Relaxed structures: In0.5625Al0.4375As0.8125P0.1875/InP on InP(001)

Each layer is strained to the substrate's lattice, and an alloy is one quasirandom cell.

A superlattice of the two layers (Al9As19In39P29), relaxed in r2SCAN:
96
Lattice="8.3226 0 0 0 8.3226 0 0 0 35.135" pbc="T T T"
In 8.298 4.143 0.702
Al 4.18 4.15 0.675
In 4.213 0.025 0.766
In 8.253 0.04 0.784
As 2.186 4.153 2.096
As 6.127 4.059 2.17
As 2.079 0.012 2.257
P 6.224 0.109 2.336
Al 6.178 2.094 3.667
In 2.097 6.191 3.717
In 6.221 6.232 3.653
In 2.136 2.135 3.752
P 4.298 2.174 5.136
As 8.189 2.181 5.102
As 8.3 6.149 5.233
As 4.181 6.155 5.266
In 8.246 0.042 6.645
In 4.237 0.079 6.612
Al 4.215 4.082 6.567
Al 8.276 4.122 6.598
As 2.09 4.034 7.878
As 6.236 4.15 8.009
As 2.098 0.103 8.09
P 6.22 0.004 8.202
Al 2.099 2.126 9.432
Al 6.228 2.079 9.399
In 2.107 6.177 9.437
Al 6.222 6.239 9.399
As 8.311 2.093 10.703
As 4.179 2.189 10.787
As 8.2 6.241 10.828
As 4.293 6.141 10.908
In 4.23 0.043 12.317
In 8.239 0.056 12.339
Al 4.212 4.125 12.31
In 8.264 4.118 12.337
As 2.187 4.142 13.691
As 2.082 0.008 13.782
P 6.224 0.127 13.906
As 6.123 4.03 13.852
In 6.22 6.269 15.247
Al 6.175 2.043 15.322
In 2.145 2.098 15.325
In 2.102 6.211 15.277
As 8.222 2.089 16.702
P 4.268 2.067 16.753
As 4.17 6.241 16.84
As 8.315 6.225 16.794
In 8.313 0.023 18.309
In 4.18 0.056 18.32
In 4.195 4.092 18.308
In 8.299 4.129 18.334
P 2.083 0.026 19.766
P 6.248 0.01 19.801
P 2.092 4.131 19.758
P 6.239 4.146 19.817
In 2.091 6.238 21.21
In 2.08 2.08 21.267
In 6.247 2.074 21.285
In 6.238 6.245 21.256
P 0.007 2.08 22.737
P 4.159 2.079 22.736
P 0.015 6.24 22.698
P 4.152 6.242 22.714
In 0.004 4.17 24.185
In 4.16 4.166 24.192
In 0.006 8.312 24.185
In 4.159 8.317 24.192
P 2.078 4.164 25.659
P 6.247 4.165 25.655
P 2.079 8.321 25.656
P 6.246 8.32 25.652
In 2.076 2.08 27.121
In 6.247 2.08 27.123
In 2.076 6.245 27.122
In 6.247 6.244 27.124
P 0.003 2.076 28.601
P 4.158 2.084 28.583
P 4.159 6.244 28.577
P 0.002 6.252 28.596
In 4.151 4.169 30.046
In 4.156 8.32 30.042
In 0.003 -0.001 30.082
In 0.009 4.168 30.053
P 2.082 4.179 31.532
P 6.238 4.172 31.495
P 2.101 8.313 31.541
P 6.22 8.321 31.523
In 2.102 2.087 32.982
In 6.217 2.098 32.958
In 2.097 6.244 33.035
In 6.223 6.234 32.98
P 8.31 2.066 34.389
P 4.17 2.171 34.48
P 4.188 6.165 34.522
P 8.295 6.273 34.451
